Relaxed crystal structures

Ni(VO)2(PO4)2 (P21/c), relaxed in r2SCAN+U:
{"group": "P2_1/c", "cell": {"a": 7.278, "b": 7.262, "c": 7.362, "beta": 120.01}, "sites": [["Ni", "2a", 0, 0, 0], ["V", "4e", 0.7404, 0.2226, 0.5411], ["P", "4e", 0.252, 0.1245, 0.7503], ["O", "4e", 0.769, 0.1577, 0.7693], ["O", "4e", 0.7754, 0.0018, 0.0943], ["O", "4e", 0.4429, 0.2506, 0.8626], ["O", "4e", 0.2651, 0.0081, 0.5862], ["O", "4e", 0.0552, 0.2478, 0.147]]}

Mn2CrVO8 (Immm), relaxed in r2SCAN+U:
{"group": "Immm", "cell": {"a": 5.734, "b": 6.301, "c": 6.325}, "sites": [["Mn", "4e", 0.2464, 0, 0], ["Cr", "2c", 0.5, 0.5, 0], ["V", "2d", 0.5, 0, 0.5], ["O", "4i", 0, 0, 0.1923], ["O", "4j", 0.5, 0, 0.1929], ["O", "8n", 0.2365, 0.3033, 0]]}

Lu2VMoO7 (Imma), relaxed in r2SCAN+U:
{"group": "Imma", "cell": {"a": 7.145, "b": 7.043, "c": 10.109}, "sites": [["Lu", "4b", 0, 0, 0.5], ["Lu", "4d", 0.25, 0.25, 0.75], ["V", "4a", 0, 0, 0], ["Mo", "4c", 0.25, 0.25, 0.25], ["O", "4e", 0, 0.25, 0.6298], ["O", "4e", 0, 0.25, 0.3511], ["O", "4e", 0, 0.25, 0.9253], ["O", "16j", 0.206, 0.4649, 0.1235]]}

CrV3O8 (Cm), relaxed in r2SCAN+U:
{"group": "Im", "cell": {"a": 6.419, "b": 6.243, "c": 5.912, "beta": 90.64}, "sites": [["Cr", "2a", 0, 0, 0], ["V", "2a", 0.9905, 0, 0.5016], ["V", "2a", 0.5041, 0, 0.2792], ["V", "2a", 0.4918, 0, 0.7904], ["O", "2a", 0.3058, 0, 0.9991], ["O", "2a", 0.6991, 0, 0.9877], ["O", "2a", 0.3181, 0, 0.5191], ["O", "2a", 0.7105, 0, 0.5135], ["O", "4b", 0.0051, 0.199, 0.2538], ["O", "4b", 0.0089, 0.2059, 0.7463]]}

CrVO3(OH) (Pm), relaxed in r2SCAN+U:
{"group": "Pm", "cell": {"a": 4.758, "b": 2.945, "c": 4.454, "beta": 87.16}, "sites": [["Cr", "1b", 0.5, 0.5, 0.5], ["V", "1a", 0.0359, 0, 0.0353], ["O", "1a", 0.3304, 0, 0.2761], ["O", "1a", 0.6661, 0, 0.7419], ["O", "1b", 0.1782, 0.5, 0.7921], ["O", "1b", 0.8274, 0.5, 0.2181], ["H", "1a", 0.5453, 0, 0.9269]]}

LiCrVO4 (P2/m), relaxed in r2SCAN+U:
{"group": "P2/m", "cell": {"a": 4.696, "b": 2.868, "c": 4.683, "beta": 92.55}, "sites": [["V", "1a", 0, 0, 0], ["Cr", "1h", 0.5, 0.5, 0.5], ["Li", "1d", 0.5, 0, 0], ["O", "2m", 0.2735, 0, 0.3108], ["O", "2n", 0.2289, 0.5, 0.8303]]}

VMoO3F (Amm2), relaxed in r2SCAN+U:
{"group": "Amm2", "cell": {"a": 3.152, "b": 6.385, "c": 6.715}, "sites": [["V", "2a", 0, 0, 0], ["Mo", "2b", 0.5, 0, 0.5376], ["O", "4d", 0, 0.2919, 0.0255], ["O", "2b", 0.5, 0, 0.834], ["F", "2b", 0.5, 0, 0.2126]]}
